Relaxed structures: P-4m2 AlInAs2(100) [zincblende (110)] on R-3m BaGeF6(11-20)

5 cells of AlInAs2(100) on 4 of BaGeF6(11-20), with [011] along [0001]; the film is strained by −0.8% and −2.1% in the plane and +1.2% along its normal. The learned potential PET-MAD placed the film on the substrate, for up to three pairs of terminations. DFT then relaxed up to 6 Å on each side of the interface, with the rest of the substrate held and the rest of the film rigid, and the same atoms of each slab alone.

The interface (30 Al, 60 As, 20 Ba, 120 F, 20 Ge and 30 In atoms), relaxed in r2SCAN+rVV10:
280
Lattice="3.4507 6.157 0 -15.7979 6.157 0 0 0 56" pbc="T T F"
F -4.206 2.369 6.684
F 0.606 2.369 6.684
F -6.782 3.779 6.682
F -1.97 3.779 6.682
F -10.38 8.526 6.684
F -5.568 8.526 6.684
F -12.956 9.936 6.682
F -8.143 9.936 6.682
F -2.259 1.449 7.895
Ge -3.086 3.074 7.868
F -8.723 4.699 7.898
F -3.91 4.699 7.898
F 0.902 4.699 7.898
F -13.244 7.606 7.895
F -8.432 7.606 7.895
F -3.62 7.606 7.895
Ge -14.072 9.231 7.868
Ge -9.259 9.231 7.868
Ge -4.447 9.231 7.868
F -10.084 10.856 7.898
Ba -10.983 6.154 8.034
Ba -6.171 6.154 8.034
Ba -1.359 6.154 8.034
Ba -12.345 12.311 8.034
F -4.194 2.46 9.179
F 0.619 2.46 9.179
F -6.787 3.693 9.176
F -1.975 3.693 9.176
F -10.367 8.617 9.179
F -5.555 8.617 9.179
F -12.961 9.85 9.176
F -8.148 9.85 9.176
F -1.256 0.586 10.383
F -9.729 5.569 10.384
F -4.917 5.569 10.384
F -0.105 5.569 10.384
F -12.241 6.743 10.383
F -7.429 6.743 10.383
F -2.617 6.743 10.383
F -11.091 11.726 10.384
F -3.135 1.641 11.629
Ba -5.493 3.077 11.574
Ba -0.681 3.077 11.574
F -7.849 4.512 11.631
F -3.037 4.512 11.631
F 1.775 4.512 11.631
Ge -13.391 6.155 11.644
Ge -8.579 6.155 11.644
Ge -3.767 6.155 11.644
Ge 1.046 6.155 11.644
F -14.12 7.798 11.629
F -9.308 7.798 11.629
F -4.496 7.798 11.629
Ba -11.667 9.234 11.574
Ba -6.855 9.234 11.574
F -9.21 10.669 11.631
F -1.247 0.587 12.885
F -9.739 5.57 12.885
F -4.926 5.57 12.885
F -0.114 5.57 12.885
F -12.233 6.744 12.885
F -7.421 6.744 12.885
F -2.608 6.744 12.885
F -11.1 11.727 12.885
F -4.246 2.491 14.012
F 0.566 2.491 14.012
F -6.74 3.666 14.012
F -1.928 3.666 14.012
F -10.419 8.648 14.012
F -5.607 8.648 14.012
F -12.914 9.823 14.012
F -8.101 9.823 14.012
Ba 0 0 15.266
F -2.351 1.429 15.266
Ge -7.899 3.079 15.266
Ge -3.087 3.079 15.266
Ge 1.725 3.079 15.266
F -8.634 4.728 15.266
F -3.822 4.728 15.266
F 0.99 4.728 15.266
Ba -10.986 6.157 15.266
Ba -6.174 6.157 15.266
Ba -1.361 6.157 15.266
F -13.337 7.587 15.266
F -8.525 7.587 15.266
F -3.713 7.587 15.266
Ge -9.26 9.236 15.266
F -9.996 10.884 15.266
F -4.246 2.491 16.52
F 0.566 2.491 16.52
F -6.74 3.666 16.52
F -1.928 3.666 16.52
F -10.419 8.648 16.52
F -5.607 8.648 16.52
F -12.914 9.823 16.52
F -8.101 9.823 16.52
F -1.247 0.587 17.648
F -9.739 5.57 17.648
F -4.926 5.57 17.648
F -0.114 5.57 17.648
F -12.233 6.744 17.648
F -7.421 6.744 17.648
F -2.608 6.744 17.648
F -11.1 11.727 17.648
F -3.054 4.525 18.834
F -4.5 7.812 18.841
F -3.138 1.636 18.896
Ba -5.495 3.089 18.922
Ba -0.697 3.084 18.901
F 1.78 4.506 18.902
Ge -13.391 6.158 18.906
Ge -8.59 6.175 18.904
Ge -3.776 6.165 18.886
Ge 1.046 6.153 18.896
F -14.159 7.785 18.94
F -9.321 7.813 18.859
Ba -11.681 9.236 18.944
Ba -6.837 9.235 18.898
F -9.162 10.694 18.93
F -7.845 4.535 18.955
F -1.199 0.567 20.107
F -9.795 5.601 20.123
F -4.935 5.605 20.149
F -0.097 5.557 20.154
F -2.649 6.742 20.165
F -12.27 6.774 20.193
F -7.446 6.796 20.161
F -11.071 11.692 20.181
F -2.186 3.583 21.009
F -5.332 8.754 21.14
F -10.097 9.018 21.119
F -4.409 2.403 21.256
F -13.152 9.567 21.368
F -6.548 3.84 21.544
F 0.301 2.478 21.816
F -7.833 9.682 21.961
F -2.445 1.276 22.316
Ge -3.142 2.954 22.422
F -8.591 4.894 22.387
Ba 3.341 6.099 22.502
F -8.668 7.407 22.535
Ge -7.892 3.262 22.573
F -3.858 4.634 22.564
F 0.877 4.788 22.609
Ba -11.021 6.026 22.594
Ba -1.459 6.09 22.554
Ba -6.079 6.325 22.59
F -3.645 7.809 22.725
Ge -9.326 9.068 22.743
Ge 1.608 3.15 22.843
F -9.832 10.776 23.028
F -13.644 7.611 23.093
F -1.717 3.452 23.337
F -10.844 8.417 23.357
F -5.806 8.885 23.555
F -4.176 2.326 23.728
F -12.912 10.057 23.77
F -6.973 4.03 24.055
F 0.624 3.077 24.478
F -8.59 8.954 24.478
As -9.461 5.664 25.653
As -0.745 0.558 25.786
As -2.401 4.404 25.833
As -4.323 7.753 25.859
As -11.377 9.229 26.031
Al -0.38 2.964 26.089
Al -7.615 4.039 26.059
Al -9.245 8.104 26.171
Al -11.233 11.535 26.614
Al -2.358 6.637 26.674
In -10.675 5.039 27.937
In -3.759 3.839 28.017
As -6.205 4.785 28.005
In 1.46 6.14 28.038
As 0.859 3.617 28.122
In -5.612 7.328 28.083
As -7.841 8.653 28.099
As -13.05 6.128 28.225
In -12.592 8.68 28.223
As -0.779 7.447 28.274
As -0.613 0.658 30.183
Al -0.312 3.099 30.223
Al -7.3 4.305 30.194
As -2.408 4.391 30.204
As -9.386 5.614 30.166
Al -9.039 8.046 30.199
As -4.198 8.028 30.189
Al -2.07 6.809 30.274
As -11.142 9.3 30.276
Al -10.845 11.718 30.265
In -3.787 3.728 32.318
As 0.894 3.657 32.318
As -6.115 4.888 32.318
In -10.796 4.959 32.318
As -13.124 6.12 32.318
In 1.443 6.191 32.318
In -5.566 7.422 32.318
As -0.885 7.351 32.318
As -7.894 8.582 32.318
In -12.575 8.653 32.318
As -0.596 0.678 34.412
Al -0.28 3.103 34.414
Al -7.289 4.334 34.414
As -2.375 4.372 34.412
As -9.384 5.603 34.412
Al -2.059 6.797 34.414
Al -9.068 8.029 34.414
As -4.154 8.066 34.412
As -11.164 9.297 34.412
Al -10.848 11.723 34.414
In -3.787 3.728 36.508
As 0.894 3.657 36.508
As -6.115 4.888 36.508
In -10.796 4.959 36.508
As -13.124 6.12 36.508
In 1.443 6.191 36.508
In -5.566 7.422 36.508
As -0.885 7.351 36.508
As -7.894 8.582 36.508
In -12.575 8.653 36.508
As -0.596 0.678 38.603
Al -0.28 3.103 38.605
Al -7.289 4.334 38.605
As -2.375 4.372 38.603
As -9.384 5.603 38.603
Al -2.059 6.797 38.605
Al -9.068 8.029 38.605
As -4.154 8.066 38.603
As -11.164 9.297 38.603
Al -10.848 11.723 38.605
In -3.787 3.728 40.699
As 0.894 3.657 40.699
As -6.115 4.888 40.699
In -10.796 4.959 40.699
As -13.124 6.12 40.699
In 1.443 6.191 40.699
In -5.566 7.422 40.699
As -0.885 7.351 40.699
As -7.894 8.582 40.699
In -12.575 8.653 40.699
As -0.596 0.678 42.793
Al -0.28 3.103 42.795
Al -7.289 4.334 42.795
As -2.375 4.372 42.793
As -9.384 5.603 42.793
Al -2.059 6.797 42.795
Al -9.068 8.029 42.795
As -4.154 8.066 42.793
As -11.164 9.297 42.793
Al -10.848 11.723 42.795
As 0.872 3.639 44.904
In -3.8 3.717 44.861
In -10.809 4.949 44.861
As -6.138 4.87 44.904
As -13.147 6.102 44.904
In 1.431 6.18 44.861
As -0.908 7.333 44.904
In -5.579 7.412 44.861
In -12.588 8.643 44.861
As -7.917 8.565 44.904
As -0.596 0.669 46.972
As -2.375 4.363 46.972
As -9.384 5.595 46.972
As -4.154 8.057 46.972
As -11.163 9.289 46.972
Al -0.273 3.095 47.052
Al -7.283 4.326 47.052
Al -2.053 6.789 47.052
Al -9.062 8.02 47.052
Al -10.841 11.714 47.052
In -4.181 3.532 48.61
In -11.191 4.764 48.61
In 1.049 5.995 48.61
In -5.961 7.226 48.61
In -12.97 8.458 48.61
As 0.688 3.545 49.269
As -6.322 4.776 49.269
As -13.331 6.007 49.269
As -1.091 7.239 49.269
As -8.101 8.47 49.269

The strained slab of P-4m2 AlInAs2(100) [zincblende (110)] alone (30 Al, 60 As and 30 In atoms), relaxed in r2SCAN+rVV10:
120
Lattice="3.4507 6.157 0 -15.7979 6.157 0 0 0 38.4" pbc="T T F"
As -0.81 0.615 7.428
As -2.587 4.308 7.43
As -9.597 5.542 7.429
As -4.368 8.003 7.428
As -11.378 9.236 7.429
Al -0.724 2.93 8.189
Al -7.735 4.161 8.189
Al -2.504 6.624 8.189
Al -9.513 7.857 8.187
Al -11.293 11.552 8.19
In -3.828 3.73 9.7
In -10.838 4.962 9.699
In 1.402 6.193 9.699
In -5.607 7.424 9.699
In -12.618 8.657 9.7
As 0.838 3.653 9.893
As -6.17 4.883 9.893
As -13.18 6.117 9.894
As -0.939 7.346 9.893
As -7.949 8.578 9.892
As -0.704 0.665 11.895
As -2.482 4.358 11.895
As -9.492 5.591 11.895
As -4.262 8.051 11.894
As -11.271 9.284 11.895
Al -0.378 3.094 11.957
Al -7.387 4.324 11.956
Al -2.156 6.787 11.956
Al -9.165 8.019 11.956
Al -10.946 11.713 11.957
In -3.866 3.722 14.02
As 0.815 3.651 14.02
As -6.195 4.882 14.02
In -10.876 4.953 14.02
As -13.204 6.113 14.02
In 1.364 6.184 14.02
As -0.965 7.345 14.02
In -5.646 7.416 14.02
In -12.655 8.647 14.02
As -7.974 8.576 14.02
As -0.676 0.671 16.114
Al -0.359 3.097 16.116
Al -7.369 4.328 16.116
As -2.455 4.366 16.114
As -9.464 5.597 16.114
Al -2.139 6.791 16.116
Al -9.148 8.022 16.116
As -4.234 8.06 16.114
As -11.243 9.291 16.114
Al -10.927 11.717 16.116
In -3.866 3.722 18.21
As 0.815 3.651 18.211
As -6.195 4.882 18.211
In -10.876 4.953 18.21
As -13.204 6.113 18.211
In 1.364 6.184 18.21
As -0.965 7.345 18.211
In -5.646 7.416 18.21
In -12.655 8.647 18.21
As -7.974 8.576 18.211
As -0.676 0.671 20.305
Al -0.359 3.097 20.307
Al -7.369 4.328 20.307
As -2.455 4.366 20.305
As -9.464 5.597 20.305
Al -2.139 6.791 20.307
Al -9.148 8.022 20.307
As -4.234 8.06 20.305
As -11.243 9.291 20.305
Al -10.927 11.717 20.307
In -3.866 3.722 22.401
As 0.815 3.651 22.401
As -6.195 4.882 22.401
In -10.876 4.953 22.401
As -13.204 6.113 22.401
In 1.364 6.184 22.401
As -0.965 7.345 22.401
In -5.646 7.416 22.401
In -12.655 8.647 22.401
As -7.974 8.576 22.401
As -0.676 0.671 24.496
Al -0.359 3.097 24.497
Al -7.369 4.328 24.497
As -2.455 4.366 24.496
As -9.464 5.597 24.496
Al -2.139 6.791 24.497
Al -9.148 8.022 24.497
As -4.234 8.06 24.496
As -11.243 9.291 24.496
Al -10.927 11.717 24.497
As 0.792 3.633 26.606
In -3.879 3.711 26.563
In -10.889 4.943 26.563
As -6.218 4.864 26.606
As -13.227 6.096 26.606
In 1.351 6.174 26.563
As -0.988 7.327 26.606
In -5.659 7.405 26.563
In -12.668 8.637 26.563
As -7.997 8.559 26.606
As -0.675 0.663 28.674
As -2.455 4.357 28.674
As -9.464 5.588 28.674
As -4.234 8.051 28.674
As -11.243 9.283 28.674
Al -0.353 3.088 28.755
Al -7.362 4.32 28.755
Al -2.132 6.783 28.755
Al -9.142 8.014 28.755
Al -10.921 11.708 28.755
In -4.261 3.526 30.312
In -11.27 4.758 30.312
In 0.969 5.989 30.312
In -6.04 7.22 30.312
In -13.05 8.452 30.312
As 0.608 3.538 30.972
As -6.401 4.77 30.972
As -13.411 6.001 30.972
As -1.171 7.233 30.972
As -8.181 8.464 30.972

The interface (30 Al, 60 As, 20 Ba, 120 F, 20 Ge and 30 In atoms), relaxed in r2SCAN+rVV10:
280
Lattice="3.4507 6.157 0 -15.7979 6.157 0 0 0 57.6" pbc="T T F"
F -4.206 2.369 7.26
F 0.606 2.369 7.26
F -6.782 3.779 7.258
F -1.97 3.779 7.258
F -10.38 8.526 7.26
F -5.568 8.526 7.26
F -12.956 9.936 7.258
F -8.143 9.936 7.258
Ge -3.086 3.074 8.444
Ge -14.072 9.231 8.444
Ge -9.259 9.231 8.444
Ge -4.447 9.231 8.444
F -2.259 1.449 8.471
F -8.723 4.699 8.475
F -3.91 4.699 8.475
F 0.902 4.699 8.475
F -13.244 7.606 8.471
F -8.432 7.606 8.471
F -3.62 7.606 8.471
F -10.084 10.856 8.475
Ba -10.983 6.154 8.611
Ba -6.171 6.154 8.611
Ba -1.359 6.154 8.611
Ba -12.345 12.311 8.611
F -4.194 2.46 9.756
F 0.619 2.46 9.756
F -6.787 3.693 9.753
F -1.975 3.693 9.753
F -10.367 8.617 9.756
F -5.555 8.617 9.756
F -12.961 9.85 9.753
F -8.148 9.85 9.753
F -1.256 0.586 10.96
F -9.729 5.569 10.96
F -4.917 5.569 10.96
F -0.105 5.569 10.96
F -12.241 6.743 10.96
F -7.429 6.743 10.96
F -2.617 6.743 10.96
F -11.091 11.726 10.96
F -3.135 1.641 12.206
Ba -5.493 3.077 12.15
Ba -0.681 3.077 12.15
F -7.849 4.512 12.207
F -3.037 4.512 12.207
F 1.775 4.512 12.207
Ge -13.391 6.155 12.221
Ge -8.579 6.155 12.221
Ge -3.767 6.155 12.221
Ge 1.046 6.155 12.221
F -14.12 7.798 12.206
F -9.308 7.798 12.206
F -4.496 7.798 12.206
Ba -11.667 9.234 12.15
Ba -6.855 9.234 12.15
F -9.21 10.669 12.207
F -1.247 0.587 13.461
F -9.739 5.57 13.461
F -4.926 5.57 13.461
F -0.114 5.57 13.461
F -12.233 6.744 13.461
F -7.421 6.744 13.461
F -2.608 6.744 13.461
F -11.1 11.727 13.461
F -4.246 2.491 14.589
F 0.566 2.491 14.589
F -6.74 3.666 14.589
F -1.928 3.666 14.589
F -10.419 8.648 14.589
F -5.607 8.648 14.589
F -12.914 9.823 14.589
F -8.101 9.823 14.589
Ba 0 0 15.843
F -2.351 1.429 15.843
Ge -7.899 3.079 15.843
Ge -3.087 3.079 15.843
Ge 1.725 3.079 15.843
F -8.634 4.728 15.843
F -3.822 4.728 15.843
F 0.99 4.728 15.843
Ba -10.986 6.157 15.843
Ba -6.174 6.157 15.843
Ba -1.361 6.157 15.843
F -13.337 7.587 15.843
F -8.525 7.587 15.843
F -3.713 7.587 15.843
Ge -9.26 9.236 15.843
F -9.996 10.884 15.843
F -4.246 2.491 17.097
F 0.566 2.491 17.097
F -6.74 3.666 17.097
F -1.928 3.666 17.097
F -10.419 8.648 17.097
F -5.607 8.648 17.097
F -12.914 9.823 17.097
F -8.101 9.823 17.097
F -1.247 0.587 18.224
F -9.739 5.57 18.224
F -4.926 5.57 18.224
F -0.114 5.57 18.224
F -12.233 6.744 18.224
F -7.421 6.744 18.224
F -2.608 6.744 18.224
F -11.1 11.727 18.224
F -9.308 7.811 19.448
F -3.142 1.629 19.474
Ba -5.498 3.088 19.497
Ba -0.676 3.063 19.5
F -7.841 4.529 19.507
F -3.039 4.519 19.451
F 1.779 4.506 19.465
Ge 1.05 6.149 19.467
Ge -13.395 6.15 19.479
Ge -8.582 6.171 19.476
Ge -3.77 6.158 19.464
F -14.133 7.794 19.502
F -4.497 7.8 19.46
Ba -11.673 9.229 19.511
Ba -6.847 9.245 19.498
F -9.206 10.669 19.479
F -1.243 0.569 20.718
F -0.09 5.549 20.735
F -9.741 5.601 20.729
F -4.919 5.579 20.729
F -12.257 6.738 20.746
F -2.625 6.748 20.729
F -7.424 6.768 20.728
F -11.108 11.71 20.723
F -2.033 3.673 21.748
F -4.239 2.465 21.83
F -10.311 8.614 21.805
F -5.458 8.682 21.862
F -13.056 9.746 21.926
F -8.067 9.848 21.892
F -6.668 3.727 22.043
F 0.474 2.428 22.103
Ba -1.36 6.154 23.021
F -2.299 1.421 23.08
Ge -3.085 3.062 23.097
F -3.872 4.705 23.146
Ba 3.399 6.083 23.109
Ba -10.99 6.154 23.12
Ba -6.119 6.208 23.101
Ge -9.24 9.237 23.132
F -10.078 10.857 23.095
Ge -7.886 3.125 23.241
F -8.65 4.771 23.184
F -13.34 7.528 23.247
F -8.407 7.617 23.181
Ge 1.688 3.022 23.313
F 0.903 4.67 23.311
F -3.627 7.647 23.266
F -1.833 3.73 24.166
F -4.211 2.387 24.296
F -10.413 8.541 24.264
F -5.671 8.618 24.326
F -12.877 9.856 24.387
F -8.206 9.938 24.395
F 0.62 2.409 24.623
F -6.859 3.764 24.581
As -9.622 4.662 26.788
As 2.631 5.861 26.779
As -4.377 6.992 26.777
As -2.624 3.357 26.912
As -11.47 8.204 26.91
In -7.441 3.353 27.194
In -0.371 2.192 27.288
In -11.056 10.678 27.401
In -2.234 5.796 27.513
In -9.245 7.091 27.495
As -5.73 4.142 29.02
Al -10.569 4.183 29.011
Al 1.67 5.398 29.013
Al -5.353 6.572 29.005
Al -3.578 2.933 29.099
As 1.328 2.97 29.082
As -12.727 5.371 29.086
As -0.436 6.66 29.124
Al -12.4 7.807 29.114
As -7.421 7.905 29.102
In -0.101 2.301 31.183
As -2.439 3.446 31.222
In -7.111 3.515 31.17
As -9.449 4.676 31.178
As 2.794 5.911 31.175
In -1.883 5.982 31.213
As -4.228 7.121 31.165
In -8.87 7.213 31.195
As -11.221 8.346 31.212
In -10.678 10.89 31.209
Al -3.605 2.893 33.29
As 1.309 2.93 33.288
As -5.7 4.162 33.288
As -12.71 5.393 33.288
Al 1.625 5.356 33.29
Al -5.384 6.587 33.29
As -0.47 6.624 33.288
Al -12.393 7.818 33.29
As -7.48 7.856 33.288
Al -7.163 10.281 33.29
In -0.102 2.286 35.384
As -2.431 3.447 35.384
In -7.112 3.518 35.384
As -9.44 4.678 35.384
As 2.799 5.909 35.384
In -1.882 5.98 35.384
As -4.21 7.141 35.384
In -8.891 7.212 35.384
As -11.219 8.372 35.384
In -10.67 10.906 35.384
Al -3.605 2.893 37.48
As 1.309 2.93 37.479
As -5.7 4.162 37.479
As -12.71 5.393 37.479
Al 1.625 5.356 37.48
Al -5.384 6.587 37.48
As -0.47 6.624 37.479
Al -12.393 7.818 37.48
As -7.48 7.856 37.479
Al -7.163 10.281 37.48
In -0.102 2.286 39.575
As -2.431 3.447 39.575
In -7.112 3.518 39.575
As -9.44 4.678 39.575
As 2.799 5.909 39.575
In -1.882 5.98 39.575
As -4.21 7.141 39.575
In -8.891 7.212 39.575
As -11.219 8.372 39.575
In -10.67 10.906 39.575
Al -3.605 2.893 41.671
As 1.309 2.93 41.669
As -5.7 4.162 41.669
As -12.71 5.393 41.669
Al 1.625 5.356 41.671
Al -5.384 6.587 41.671
As -0.47 6.624 41.669
Al -12.393 7.818 41.671
As -7.48 7.856 41.669
Al -7.163 10.281 41.671
In -0.102 2.286 43.765
As -2.431 3.447 43.766
In -7.112 3.518 43.765
As -9.44 4.678 43.766
As 2.799 5.909 43.766
In -1.882 5.98 43.765
As -4.21 7.141 43.766
In -8.891 7.212 43.765
As -11.219 8.372 43.766
In -10.67 10.906 43.765
Al -3.624 2.888 45.83
Al 1.606 5.351 45.83
Al -5.403 6.583 45.83
Al -12.412 7.814 45.83
Al -7.182 10.277 45.83
As 1.28 2.923 45.891
As -5.729 4.154 45.891
As -12.738 5.386 45.891
As -0.499 6.617 45.891
As -7.508 7.848 45.891
As -2.406 3.448 47.892
As -9.416 4.679 47.892
As 2.824 5.91 47.892
As -4.186 7.142 47.892
As -11.195 8.373 47.892
In -0.065 2.294 48.086
In -7.074 3.525 48.086
In -1.844 5.988 48.086
In -8.854 7.22 48.086
In -10.633 10.914 48.086
Al -3.97 2.726 49.598
Al 1.26 5.188 49.598
Al -5.75 6.42 49.598
Al -12.759 7.651 49.598
Al -7.529 10.114 49.598
As 1.176 2.873 50.357
As -5.833 4.104 50.357
As -12.842 5.335 50.357
As -0.603 6.567 50.357
As -7.612 7.798 50.357

The strained slab of P-4m2 AlInAs2(100) [zincblende (110)] alone (30 Al, 60 As and 30 In atoms), relaxed in r2SCAN+rVV10:
120
Lattice="3.4507 6.157 0 -15.7979 6.157 0 0 0 38.4" pbc="T T F"
As -2.632 3.325 7.429
As -9.641 4.557 7.429
As 2.598 5.788 7.43
As -4.41 7.02 7.431
As -11.421 8.251 7.428
In -0.492 2.081 8.086
In -7.501 3.313 8.086
In -2.271 5.776 8.086
In -9.281 7.007 8.086
In -11.06 10.701 8.086
Al -3.593 2.875 9.646
Al 1.636 5.337 9.647
Al -5.373 6.569 9.647
Al -12.382 7.8 9.646
Al -7.152 10.263 9.646
As 1.315 2.911 9.724
As -5.695 4.143 9.724
As -12.705 5.374 9.725
As -0.465 6.606 9.724
As -7.475 7.837 9.725
In -0.11 2.266 11.836
As -2.449 3.419 11.796
In -7.12 3.497 11.836
As -9.458 4.65 11.796
As 2.781 5.882 11.796
In -1.89 5.96 11.836
As -4.228 7.113 11.796
In -8.899 7.191 11.836
As -11.238 8.345 11.796
In -10.678 10.886 11.836
Al -3.6 2.883 13.905
As 1.315 2.921 13.903
As -5.695 4.152 13.903
Al 1.63 5.346 13.905
As -12.704 5.383 13.903
Al -5.379 6.577 13.905
As -0.465 6.615 13.903
Al -12.388 7.809 13.905
As -7.474 7.846 13.903
Al -7.158 10.272 13.905
In -0.097 2.277 15.999
As -2.425 3.437 15.999
In -7.106 3.508 15.999
As -9.435 4.668 15.999
As 2.805 5.9 15.999
In -1.876 5.971 15.999
As -4.205 7.131 15.999
In -8.886 7.202 15.999
As -11.214 8.363 15.999
In -10.665 10.896 15.999
Al -3.6 2.883 18.095
As 1.315 2.921 18.093
As -5.695 4.152 18.093
Al 1.63 5.346 18.095
As -12.704 5.383 18.093
Al -5.379 6.577 18.095
As -0.465 6.615 18.093
Al -12.388 7.809 18.095
As -7.474 7.846 18.093
Al -7.158 10.272 18.095
In -0.097 2.277 20.189
As -2.425 3.437 20.19
In -7.106 3.508 20.189
As -9.435 4.668 20.19
As 2.805 5.9 20.19
In -1.876 5.971 20.189
As -4.205 7.131 20.19
In -8.886 7.202 20.189
As -11.214 8.363 20.19
In -10.665 10.896 20.189
Al -3.6 2.883 22.286
As 1.315 2.921 22.284
As -5.695 4.152 22.284
Al 1.63 5.346 22.286
As -12.704 5.383 22.284
Al -5.379 6.577 22.286
As -0.465 6.615 22.284
Al -12.388 7.809 22.286
As -7.474 7.846 22.284
Al -7.158 10.272 22.286
In -0.097 2.277 24.38
As -2.425 3.437 24.38
In -7.106 3.508 24.38
As -9.435 4.668 24.38
As 2.805 5.9 24.38
In -1.876 5.971 24.38
As -4.205 7.131 24.38
In -8.886 7.202 24.38
As -11.214 8.363 24.38
In -10.665 10.896 24.38
Al -3.618 2.879 26.444
Al 1.612 5.342 26.444
Al -5.398 6.573 26.444
Al -12.407 7.805 26.444
Al -7.177 10.267 26.444
As 1.286 2.913 26.506
As -5.723 4.145 26.506
As -12.733 5.376 26.506
As -0.493 6.608 26.506
As -7.503 7.839 26.506
As -2.401 3.438 28.507
As -9.41 4.67 28.507
As 2.829 5.901 28.507
As -4.18 7.132 28.507
As -11.19 8.364 28.507
In -0.06 2.284 28.701
In -7.069 3.516 28.701
In -1.839 5.979 28.701
In -8.848 7.21 28.701
In -10.628 10.904 28.701
Al -3.965 2.716 30.212
Al 1.265 5.179 30.212
Al -5.744 6.41 30.212
Al -12.753 7.642 30.212
Al -7.523 10.104 30.212
As 1.182 2.863 30.971
As -5.828 4.095 30.971
As -12.837 5.326 30.971
As -0.598 6.557 30.971
As -7.607 7.789 30.971
